Relaxed structures: CsMgF3

Biaxial strain was applied to CsMgF3 in the (001) plane. Positive strain is tensile. Indices refer to the conventional cell of the ordered crystal (Pm-3m). The atoms and the rest of the lattice relaxed, so that the only stress is the imposed one.

CsMgF3 (Pm-3m), +0.8% biaxial strain in the (001) plane, relaxed in PBEsol (VASP):
{"group": "P4/mmm", "cell": {"a": 4.207, "c": 4.143}, "sites": [["Cs", "1a", 0, 0, 0], ["F", "1c", 0.5, 0.5, 0], ["F", "2e", 0, 0.5, 0.5], ["Mg", "1d", 0.5, 0.5, 0.5]]}

CsMgF3 (Pm-3m), +1.6% biaxial strain in the (001) plane, relaxed in PBEsol (VASP):
{"group": "P4/mmm", "cell": {"a": 4.24, "c": 4.114}, "sites": [["Cs", "1a", 0, 0, 0], ["F", "1c", 0.5, 0.5, 0], ["F", "2e", 0, 0.5, 0.5], ["Mg", "1d", 0.5, 0.5, 0.5]]}

CsMgF3 (Pm-3m), +2.4% biaxial strain in the (001) plane, relaxed in PBEsol (VASP):
{"group": "P4/mmm", "cell": {"a": 4.274, "c": 4.087}, "sites": [["Cs", "1a", 0, 0, 0], ["F", "1c", 0.5, 0.5, 0], ["F", "2e", 0, 0.5, 0.5], ["Mg", "1d", 0.5, 0.5, 0.5]]}

CsMgF3 (Pm-3m), +2.4% biaxial strain in the (001) plane, other dimensions held, relaxed in PBEsol (VASP):
{"group": "P4/mmm", "cell": {"a": 4.274, "c": 4.174}, "sites": [["Cs", "1a", 0, 0, 0], ["F", "1c", 0.5, 0.5, 0], ["F", "2e", 0, 0.5, 0.5], ["Mg", "1d", 0.5, 0.5, 0.5]]}
